Relaxed structures from a DFT study of (3-aminopropyl)triethoxysilane adsorbed on amorphous Al2O3 with 7.2 OH per nm²

They can include metastable forms and reference structures, such as a clean host or a free molecule. Learned potentials proposed many of the starting structures, and made any amorphous part.

A slab (Al72C9H51NO125Si), relaxed in r2SCAN+rVV10 with the first 104 atoms held:
259
Lattice="14.9465 0 0 -0.4733 14.8365 0 0 0 36" pbc="T T F"
H 10.179 3.767 5
H 2.469 11.185 5
H 1.038 0.044 5.199
H 8.275 7.462 5.199
H 3.041 3.541 5.731
H 10.277 10.959 5.731
O 0.355 0.411 5.761
O 10.582 3.503 5.829
O 7.592 7.829 5.761
O 2.872 10.921 5.829
H 12.92 3.476 6.071
H 5.21 10.895 6.071
O 3.419 3.941 6.52
O 10.655 11.36 6.52
H 5.532 0.909 6.611
H 12.769 8.327 6.611
O 12.959 4.206 6.703
H 6.51 6.627 6.696
O 5.249 11.624 6.703
H 13.746 14.045 6.696
O 0.907 3.279 6.923
O 9.609 5.759 6.856
O 8.144 10.697 6.923
O 1.899 13.177 6.856
O 2.869 1.349 7.008
O 5.553 1.782 7.013
O 10.105 8.767 7.008
O 12.79 9.2 7.013
O 9.796 0.95 7.106
Al 0.861 1.464 7.097
Al 9.611 2.621 7.104
O 7.967 3.343 7.13
Al 11.228 4.802 7.081
O 2.086 8.368 7.106
Al 8.097 8.883 7.097
Al 1.901 10.039 7.104
O 0.257 10.761 7.13
Al 3.518 12.22 7.081
O 6.423 5.827 7.281
O 13.659 13.245 7.281
Al 8.091 5.105 7.485
Al 0.382 12.523 7.485
Al 4.02 2.601 7.626
O 11.853 6.381 7.639
Al 11.257 10.019 7.626
O 4.143 13.8 7.639
O 14.057 1.818 7.656
O 6.348 9.236 7.656
Al 2.06 4.405 7.78
Al 10.14 7.227 7.85
Al 9.296 11.824 7.78
Al 2.43 14.646 7.85
Al 14.329 3.701 7.858
Al 6.62 11.12 7.858
O 3.364 5.818 8.201
O 10.601 13.236 8.201
Al 6.812 2.434 8.336
O 10.482 3.667 8.326
Al 14.049 9.853 8.336
O 2.772 11.086 8.326
Al 10.332 0.011 8.432
O 1.192 0.202 8.424
Al 2.622 7.429 8.432
O 8.428 7.62 8.424
O 5.396 3.583 8.509
O 0.506 5.039 8.528
Al 5.085 5.312 8.5
O 12.633 11.001 8.509
O 7.743 12.458 8.528
Al 12.322 12.73 8.5
O 2.82 3.28 8.972
O 10.057 10.698 8.972
Al 12.64 7.015 9.114
Al 4.93 14.433 9.114
O 6.635 0.832 9.174
Al 13.199 1.683 9.16
O 8.344 5.219 9.245
O 13.872 8.251 9.174
Al 5.489 9.102 9.16
O 0.634 12.637 9.245
O 11.574 0.961 9.329
O 3.864 8.38 9.329
O 13.266 3.426 9.36
O 5.556 10.844 9.36
O 3.74 0.205 9.503
O 10.977 7.623 9.503
O 8.234 2.634 9.619
O 0.524 10.053 9.619
Al 7.493 6.851 9.739
O 1.411 7.275 9.674
Al -0.216 14.27 9.739
O 8.648 14.694 9.674
Al 9.451 3.925 9.782
Al 1.741 11.344 9.782
O 5.783 6.028 9.955
O 13.02 13.446 9.955
O 13.334 5.786 10.122
O 5.624 13.205 10.122
Al 0.323 5.853 10.183
Al 7.559 13.271 10.183
O 14.385 0.993 10.252
O 6.675 8.411 10.252
Al 7.978 1.094 10.604
Al 0.268 8.512 10.604
Al 2.66 3.545 10.643
Al 9.887 10.976 10.643
Al 12.511 4.327 10.699
Al 4.814 11.747 10.719
O 3.003 11.894 10.948
O 10.705 4.463 10.955
Al 2.935 0.4 11.085
Al 11.046 0.921 11.081
Al 10.176 7.832 11.086
Al 3.34 8.338 11.079
O 1.126 4.372 11.194
O 8.618 6.933 11.218
O 8.354 11.802 11.202
O 0.902 14.353 11.213
O 4.004 4.33 11.499
O 11.237 11.762 11.495
O 9.548 1.703 11.569
O 2.823 2.09 11.577
O 0.138 6.92 11.618
O 1.84 9.119 11.565
O 10.061 9.521 11.578
O 7.39 14.335 11.622
O 12.358 2.049 11.659
Al 5.179 5.747 11.683
O 4.659 9.452 11.656
Al 12.423 13.171 11.687
O 6.622 1.689 11.752
O 13.877 9.119 11.775
Al 13.952 1.244 11.896
Al 6.251 8.653 11.898
O 3.713 6.911 12.05
O 10.962 14.342 12.062
O 11.374 7.2 12.186
O 3.642 14.571 12.191
O 6.64 4.76 12.326
O 13.889 12.196 12.327
O 12.696 4.532 12.511
O 6.223 7.059 12.527
O 5.021 11.939 12.526
O 13.466 14.492 12.536
Al 7.808 6.279 12.709
Al 0.112 13.72 12.717
Al 5.416 0.759 12.767
Al 6.64 3.096 12.824
Al 10.834 4.853 12.809
Al 12.656 8.216 12.781
Al 13.892 10.537 12.834
Al 3.194 12.344 12.808
Al 0.683 3.842 12.875
Al 7.888 11.288 12.887
O 14.477 2.519 12.961
Al 3.672 3.427 13.043
O 6.811 9.902 12.963
Al 10.902 10.853 13.035
Al 9.476 2.047 13.313
O 9.107 5.161 13.341
Al 0.334 6.888 13.321
Al 1.781 9.495 13.304
Al 7.556 14.283 13.326
Al 4.834 10.23 13.421
O 1.423 12.619 13.363
O 5.054 2.437 13.489
Al 12.557 2.795 13.458
O 10.794 3.168 13.539
O 12.3 9.884 13.501
O 3.081 10.626 13.518
H 8.688 4.256 13.666
H 1.021 11.705 13.656
O 8.068 2.919 13.802
O 2.057 3.124 13.788
O 0.106 5.209 13.802
O 0.373 10.363 13.804
O 9.285 10.566 13.777
O 1.314 0.06 13.941
O 9.496 0.325 13.878
O 3.946 5.088 13.905
Al 3.488 6.983 13.917
O 13.618 7.222 13.919
O 1.775 7.764 13.872
O 11.205 12.506 13.903
O 7.354 12.626 13.883
Al 10.74 14.397 13.93
O 5.92 14.668 13.909
O 8.529 7.446 13.951
Al 13.165 5.44 14.084
O 4.569 8.51 14.14
O 12.312 1.103 14.172
O 11.389 5.746 14.34
Al 5.49 12.89 14.412
O 3.682 13.17 14.374
Al 8.757 9.073 14.608
Al 1.57 1.644 14.673
Al 9.879 6.543 14.838
O 13.113 3.799 14.946
H 3.987 5.027 14.875
O 5.399 11.077 14.942
H 11.274 12.439 14.871
Al 2.154 13.941 14.854
H 12.729 0.948 15.028
H 4.774 8.467 15.083
H 13.923 3.418 15.343
O 10.305 8.332 15.259
H 6.205 10.669 15.325
O 3.069 0.874 15.355
H 6.434 5.17 15.696
O 3.542 6.711 15.692
O 10.849 14.084 15.691
O 0.378 2.203 15.812
H 5.763 3.529 15.769
H 10.975 8.675 15.849
O 7.628 9.605 15.823
H 7.083 1.053 15.903
H 3.744 1.143 15.996
H 8.205 14.086 16.135
H 2.862 7.127 16.221
O 9.222 5.883 16.289
O 1.543 13.328 16.35
H 10.402 14.67 16.299
C 5.984 4.424 16.357
H 1.352 12.395 16.447
N 5.472 13.332 16.376
H 7.402 8.979 16.513
H 5.023 14.241 16.497
H 0.205 1.664 16.586
H 9.686 5.145 16.683
H 4.766 12.66 16.673
H 5.055 4.838 16.755
C 7.548 0.935 16.89
H 8.388 1.637 16.878
C 7.641 14.347 17.035
H 7.89 3.732 17.051
H 7.079 12.276 17.207
C 6.616 13.26 17.315
C 6.951 4.102 17.471
O 4.835 1.027 17.6
H 2.64 2.611 17.708
H 8.361 14.321 17.858
H 3.033 0.14 17.987
H 7.183 4.992 18.056
Si 6.317 1.529 18.152
H 6.244 13.355 18.34
O 6.412 3.135 18.381
C 3.682 0.875 18.469
C 2.976 2.198 18.662
H 3.632 2.928 19.139
H 2.096 2.057 19.295
H 4.021 0.467 19.424
O 6.456 0.845 19.63
H 9.045 1.725 19.605
H 8.942 0.132 20.377
C 8.705 1.19 20.496
C 7.219 1.387 20.707
H 6.986 2.45 20.817
H 9.265 1.574 21.351
H 6.889 0.87 21.611

A slab (Al72C9H51NO125Si), relaxed in r2SCAN+rVV10 with the first 104 atoms held:
259
Lattice="14.9465 0 0 -0.4733 14.8365 0 0 0 36" pbc="T T F"
H 10.179 3.767 5
H 2.469 11.185 5
H 1.038 0.044 5.199
H 8.275 7.462 5.199
H 3.041 3.541 5.731
H 10.277 10.959 5.731
O 0.355 0.411 5.761
O 10.582 3.503 5.829
O 7.592 7.829 5.761
O 2.872 10.921 5.829
H 12.92 3.476 6.071
H 5.21 10.895 6.071
O 3.419 3.941 6.52
O 10.655 11.36 6.52
H 5.532 0.909 6.611
H 12.769 8.327 6.611
O 12.959 4.206 6.703
H 6.51 6.627 6.696
O 5.249 11.624 6.703
H 13.746 14.045 6.696
O 0.907 3.279 6.923
O 9.609 5.759 6.856
O 8.144 10.697 6.923
O 1.899 13.177 6.856
O 2.869 1.349 7.008
O 5.553 1.782 7.013
O 10.105 8.767 7.008
O 12.79 9.2 7.013
O 9.796 0.95 7.106
Al 0.861 1.464 7.097
Al 9.611 2.621 7.104
O 7.967 3.343 7.13
Al 11.228 4.802 7.081
O 2.086 8.368 7.106
Al 8.097 8.883 7.097
Al 1.901 10.039 7.104
O 0.257 10.761 7.13
Al 3.518 12.22 7.081
O 6.423 5.827 7.281
O 13.659 13.245 7.281
Al 8.091 5.105 7.485
Al 0.382 12.523 7.485
Al 4.02 2.601 7.626
O 11.853 6.381 7.639
Al 11.257 10.019 7.626
O 4.143 13.8 7.639
O 14.057 1.818 7.656
O 6.348 9.236 7.656
Al 2.06 4.405 7.78
Al 10.14 7.227 7.85
Al 9.296 11.824 7.78
Al 2.43 14.646 7.85
Al 14.329 3.701 7.858
Al 6.62 11.12 7.858
O 3.364 5.818 8.201
O 10.601 13.236 8.201
Al 6.812 2.434 8.336
O 10.482 3.667 8.326
Al 14.049 9.853 8.336
O 2.772 11.086 8.326
Al 10.332 0.011 8.432
O 1.192 0.202 8.424
Al 2.622 7.429 8.432
O 8.428 7.62 8.424
O 5.396 3.583 8.509
O 0.506 5.039 8.528
Al 5.085 5.312 8.5
O 12.633 11.001 8.509
O 7.743 12.458 8.528
Al 12.322 12.73 8.5
O 2.82 3.28 8.972
O 10.057 10.698 8.972
Al 12.64 7.015 9.114
Al 4.93 14.433 9.114
O 6.635 0.832 9.174
Al 13.199 1.683 9.16
O 8.344 5.219 9.245
O 13.872 8.251 9.174
Al 5.489 9.102 9.16
O 0.634 12.637 9.245
O 11.574 0.961 9.329
O 3.864 8.38 9.329
O 13.266 3.426 9.36
O 5.556 10.844 9.36
O 3.74 0.205 9.503
O 10.977 7.623 9.503
O 8.234 2.634 9.619
O 0.524 10.053 9.619
Al 7.493 6.851 9.739
O 1.411 7.275 9.674
Al -0.216 14.27 9.739
O 8.648 14.694 9.674
Al 9.451 3.925 9.782
Al 1.741 11.344 9.782
O 5.783 6.028 9.955
O 13.02 13.446 9.955
O 13.334 5.786 10.122
O 5.624 13.205 10.122
Al 0.323 5.853 10.183
Al 7.559 13.271 10.183
O 14.385 0.993 10.252
O 6.675 8.411 10.252
Al 7.978 1.094 10.604
Al 0.268 8.512 10.604
Al 2.658 3.544 10.642
Al 9.89 10.977 10.644
Al 12.511 4.327 10.699
Al 4.813 11.745 10.72
O 3.006 11.898 10.945
O 10.705 4.462 10.953
Al 2.933 0.397 11.086
Al 11.046 0.917 11.082
Al 10.177 7.833 11.087
Al 3.34 8.343 11.079
O 1.124 4.367 11.198
O 8.618 6.937 11.218
O 8.358 11.802 11.203
O 0.9 14.356 11.211
O 3.998 4.334 11.499
O 11.239 11.761 11.499
O 9.547 1.702 11.565
O 2.829 2.088 11.577
O 0.141 6.92 11.62
O 1.841 9.12 11.568
O 10.064 9.522 11.579
O 7.388 14.337 11.619
O 6.609 1.684 11.735
O 12.356 2.046 11.661
Al 5.176 5.75 11.68
O 4.657 9.462 11.653
Al 12.423 13.171 11.69
O 13.879 9.12 11.777
Al 13.951 1.245 11.896
Al 6.247 8.658 11.898
O 3.715 6.915 12.051
O 10.957 14.34 12.069
O 11.378 7.2 12.184
O 3.636 14.555 12.197
O 6.634 4.763 12.316
O 13.888 12.197 12.333
O 12.695 4.531 12.512
O 6.221 7.063 12.526
O 5.021 11.954 12.531
O 13.465 14.492 12.536
Al 7.805 6.283 12.709
Al 0.112 13.722 12.717
Al 5.414 0.753 12.76
Al 6.631 3.095 12.794
Al 10.833 4.854 12.807
Al 12.66 8.214 12.781
Al 13.896 10.537 12.841
Al 3.203 12.369 12.809
Al 0.681 3.837 12.881
Al 7.895 11.285 12.889
O 14.472 2.517 12.964
Al 3.663 3.424 13.038
O 6.803 9.911 12.961
Al 10.903 10.849 13.038
Al 9.473 2.051 13.306
O 9.105 5.16 13.329
Al 0.338 6.887 13.324
Al 1.788 9.5 13.307
O 1.433 12.625 13.344
Al 7.558 14.285 13.322
Al 4.835 10.243 13.422
O 5.049 2.433 13.473
Al 12.554 2.792 13.461
O 10.791 3.167 13.538
O 12.301 9.88 13.505
O 3.084 10.639 13.518
H 8.68 4.254 13.646
H 1.036 11.716 13.646
O 8.059 2.924 13.771
O 2.055 3.112 13.796
O 0.108 5.208 13.805
O 0.378 10.362 13.808
O 9.288 10.553 13.783
O 1.317 0.062 13.936
O 9.487 0.334 13.881
O 3.948 5.077 13.906
Al 3.497 6.986 13.916
O 13.621 7.22 13.92
O 1.783 7.764 13.877
O 11.199 12.504 13.91
O 7.364 12.629 13.877
Al 10.727 14.395 13.938
O 5.924 14.676 13.907
O 8.526 7.441 13.956
Al 13.162 5.439 14.085
O 4.569 8.522 14.138
O 12.307 1.098 14.182
O 11.384 5.746 14.34
Al 5.489 12.896 14.417
O 3.689 13.182 14.404
Al 8.761 9.063 14.622
Al 1.559 1.636 14.691
Al 9.861 6.516 14.847
O 13.109 3.799 14.946
H 3.969 5.037 14.88
O 5.402 11.093 14.946
H 11.264 12.43 14.877
Al 2.139 13.932 14.869
H 12.754 0.94 15.021
H 4.801 8.464 15.073
H 13.915 3.412 15.347
O 10.286 8.302 15.298
H 6.207 10.678 15.323
O 3.015 0.848 15.437
H 5.644 2.81 15.66
O 3.585 6.695 15.687
O 10.796 14.075 15.698
O 0.342 2.192 15.807
O 7.62 9.608 15.822
H 10.973 8.644 15.869
H 3.719 1.138 16.045
H 2.921 7.101 16.243
O 9.181 5.807 16.264
H 1.342 12.272 16.328
O 1.427 13.224 16.275
N 5.867 13.401 16.344
H 10.388 14.703 16.292
H 7.71 1.621 16.369
H 5.986 14.413 16.382
H 7.887 3.366 16.522
H 7.382 8.98 16.507
H 0.189 1.664 16.593
H 6.76 12.989 16.61
C 5.875 2.702 16.718
H 9.651 5.077 16.665
C 7.357 2.498 16.919
H 4.557 11.966 17.103
H 3.932 13.597 17.116
O 5.093 1.56 17.166
H 5.53 3.587 17.257
C 4.821 13 17.323
H 2.394 1.987 17.998
H 7.603 2.396 17.979
H 0.691 14.646 17.968
H 6.654 14.812 18.72
C 1.102 0.477 18.831
H 0.194 1.085 18.772
Si 4.988 1.114 18.751
C 5.241 13.152 18.776
C 2.317 1.37 18.901
O 3.49 0.553 19.032
H 6.043 12.437 18.998
C 5.685 14.567 19.173
H 4.383 12.861 19.386
O 5.324 2.48 19.58
H 0.556 14.7 19.731
H 2.264 2.046 19.762
H 5.865 14.592 20.253
C 5.369 2.55 21.004
H 7.175 3.712 21.024
H 7.439 1.97 21.182
H 4.714 3.37 21.312
H 4.968 1.629 21.447
C 6.786 2.796 21.47
H 6.82 2.897 22.557

A slab (Al72C9H51NO125Si), relaxed in r2SCAN+rVV10 with the first 104 atoms held:
259
Lattice="14.9465 0 0 -0.4733 14.8365 0 0 0 36" pbc="T T F"
H 10.179 3.767 5
H 2.469 11.185 5
H 1.038 0.044 5.199
H 8.275 7.462 5.199
H 3.041 3.541 5.731
H 10.277 10.959 5.731
O 0.355 0.411 5.761
O 10.582 3.503 5.829
O 7.592 7.829 5.761
O 2.872 10.921 5.829
H 12.92 3.476 6.071
H 5.21 10.895 6.071
O 3.419 3.941 6.52
O 10.655 11.36 6.52
H 5.532 0.909 6.611
H 12.769 8.327 6.611
O 12.959 4.206 6.703
H 6.51 6.627 6.696
O 5.249 11.624 6.703
H 13.746 14.045 6.696
O 0.907 3.279 6.923
O 9.609 5.759 6.856
O 8.144 10.697 6.923
O 1.899 13.177 6.856
O 2.869 1.349 7.008
O 5.553 1.782 7.013
O 10.105 8.767 7.008
O 12.79 9.2 7.013
O 9.796 0.95 7.106
Al 0.861 1.464 7.097
Al 9.611 2.621 7.104
O 7.967 3.343 7.13
Al 11.228 4.802 7.081
O 2.086 8.368 7.106
Al 8.097 8.883 7.097
Al 1.901 10.039 7.104
O 0.257 10.761 7.13
Al 3.518 12.22 7.081
O 6.423 5.827 7.281
O 13.659 13.245 7.281
Al 8.091 5.105 7.485
Al 0.382 12.523 7.485
Al 4.02 2.601 7.626
O 11.853 6.381 7.639
Al 11.257 10.019 7.626
O 4.143 13.8 7.639
O 14.057 1.818 7.656
O 6.348 9.236 7.656
Al 2.06 4.405 7.78
Al 10.14 7.227 7.85
Al 9.296 11.824 7.78
Al 2.43 14.646 7.85
Al 14.329 3.701 7.858
Al 6.62 11.12 7.858
O 3.364 5.818 8.201
O 10.601 13.236 8.201
Al 6.812 2.434 8.336
O 10.482 3.667 8.326
Al 14.049 9.853 8.336
O 2.772 11.086 8.326
Al 10.332 0.011 8.432
O 1.192 0.202 8.424
Al 2.622 7.429 8.432
O 8.428 7.62 8.424
O 5.396 3.583 8.509
O 0.506 5.039 8.528
Al 5.085 5.312 8.5
O 12.633 11.001 8.509
O 7.743 12.458 8.528
Al 12.322 12.73 8.5
O 2.82 3.28 8.972
O 10.057 10.698 8.972
Al 12.64 7.015 9.114
Al 4.93 14.433 9.114
O 6.635 0.832 9.174
Al 13.199 1.683 9.16
O 8.344 5.219 9.245
O 13.872 8.251 9.174
Al 5.489 9.102 9.16
O 0.634 12.637 9.245
O 11.574 0.961 9.329
O 3.864 8.38 9.329
O 13.266 3.426 9.36
O 5.556 10.844 9.36
O 3.74 0.205 9.503
O 10.977 7.623 9.503
O 8.234 2.634 9.619
O 0.524 10.053 9.619
Al 7.493 6.851 9.739
O 1.411 7.275 9.674
Al -0.216 14.27 9.739
O 8.648 14.694 9.674
Al 9.451 3.925 9.782
Al 1.741 11.344 9.782
O 5.783 6.028 9.955
O 13.02 13.446 9.955
O 13.334 5.786 10.122
O 5.624 13.205 10.122
Al 0.323 5.853 10.183
Al 7.559 13.271 10.183
O 14.385 0.993 10.252
O 6.675 8.411 10.252
Al 7.978 1.094 10.604
Al 0.268 8.512 10.604
Al 2.66 3.545 10.643
Al 9.886 10.976 10.643
Al 12.511 4.327 10.698
Al 4.814 11.747 10.72
O 3.003 11.894 10.948
O 10.705 4.463 10.955
Al 2.935 0.4 11.085
Al 11.046 0.921 11.081
Al 10.176 7.833 11.086
Al 3.34 8.338 11.079
O 1.126 4.373 11.194
O 8.618 6.934 11.218
O 8.353 11.803 11.202
O 0.902 14.353 11.213
O 4.003 4.331 11.499
O 11.236 11.762 11.495
O 9.548 1.704 11.569
O 2.823 2.09 11.577
O 0.138 6.92 11.618
O 1.841 9.119 11.565
O 10.061 9.521 11.578
O 7.39 14.335 11.622
O 12.358 2.049 11.659
Al 5.179 5.747 11.683
O 4.659 9.453 11.657
Al 12.423 13.171 11.687
O 6.622 1.689 11.752
O 13.877 9.119 11.775
Al 13.952 1.244 11.896
Al 6.251 8.653 11.898
O 3.713 6.911 12.051
O 10.961 14.342 12.063
O 11.374 7.201 12.186
O 3.642 14.571 12.191
O 6.64 4.76 12.326
O 13.889 12.196 12.326
O 12.696 4.532 12.511
O 6.224 7.059 12.527
O 5.021 11.94 12.526
O 13.466 14.492 12.536
Al 7.808 6.28 12.709
Al 0.111 13.72 12.716
Al 5.416 0.76 12.767
Al 6.64 3.096 12.823
Al 10.834 4.854 12.809
Al 12.656 8.217 12.781
Al 13.893 10.538 12.834
Al 3.194 12.344 12.808
Al 0.683 3.843 12.874
Al 7.888 11.289 12.887
O 14.478 2.519 12.961
Al 3.673 3.429 13.043
O 6.811 9.903 12.964
Al 10.902 10.854 13.035
Al 9.477 2.048 13.313
O 9.108 5.161 13.341
Al 0.334 6.889 13.321
Al 1.781 9.496 13.304
Al 7.556 14.284 13.326
Al 4.835 10.231 13.422
O 1.423 12.62 13.364
O 5.055 2.438 13.49
Al 12.558 2.796 13.458
O 10.794 3.168 13.539
O 12.3 9.885 13.501
O 3.081 10.626 13.518
H 8.689 4.256 13.666
H 1.02 11.705 13.657
O 8.068 2.919 13.801
O 2.057 3.127 13.787
O 0.106 5.21 13.802
O 0.373 10.363 13.804
O 9.285 10.567 13.776
O 1.313 0.061 13.94
O 9.496 0.325 13.878
O 3.948 5.089 13.905
Al 3.488 6.984 13.917
O 13.618 7.223 13.919
O 1.775 7.765 13.873
O 11.205 12.507 13.903
O 7.353 12.627 13.884
Al 10.739 14.398 13.93
O 5.92 14.668 13.908
O 8.53 7.447 13.951
Al 13.165 5.44 14.084
O 4.57 8.511 14.141
O 12.311 1.103 14.172
O 11.39 5.747 14.339
Al 5.489 12.891 14.412
O 3.682 13.17 14.374
Al 8.757 9.074 14.608
Al 1.569 1.645 14.67
Al 9.881 6.545 14.838
O 13.114 3.799 14.945
H 3.991 5.027 14.875
O 5.4 11.078 14.943
H 11.274 12.44 14.871
Al 2.155 13.943 14.853
H 12.722 0.949 15.031
H 4.776 8.467 15.083
O 3.07 0.876 15.35
H 13.924 3.419 15.342
O 10.306 8.334 15.258
H 6.206 10.671 15.326
H 6.458 5.189 15.686
O 3.541 6.711 15.692
O 10.85 14.086 15.691
O 0.379 2.205 15.81
H 5.789 3.547 15.751
O 7.629 9.607 15.822
H 7.061 1.056 15.892
H 10.974 8.676 15.852
H 3.743 1.146 15.992
H 8.197 14.102 16.133
H 2.861 7.128 16.22
C 6.001 4.444 16.342
O 9.23 5.885 16.291
H 10.393 14.666 16.298
O 1.545 13.332 16.351
N 5.47 13.337 16.377
H 7.407 8.983 16.517
H 1.356 12.4 16.451
H 5.014 14.244 16.493
H 0.209 1.665 16.584
H 5.065 4.855 16.727
H 9.699 5.148 16.683
H 4.768 12.662 16.676
H 8.372 1.657 16.849
C 7.534 0.951 16.876
C 7.633 14.367 17.031
H 7.898 3.756 17.063
H 7.078 12.295 17.221
C 6.612 13.279 17.319
C 6.952 4.123 17.469
O 4.828 1.042 17.597
H 2.646 2.644 17.683
H 8.353 14.35 17.855
H 3.02 0.174 17.996
Si 6.31 1.549 18.143
H 7.173 5.014 18.058
H 6.237 13.382 18.342
O 6.4 3.155 18.371
C 3.674 0.911 18.468
C 2.977 2.241 18.643
H 3.639 2.972 19.111
H 2.096 2.116 19.276
H 4.009 0.513 19.429
O 6.458 0.869 19.622
H 8.991 1.899 19.58
H 8.995 0.289 20.324
C 8.697 1.329 20.465
C 7.205 1.433 20.7
H 6.913 2.479 20.835
H 9.246 1.731 21.32
H 6.918 0.88 21.597
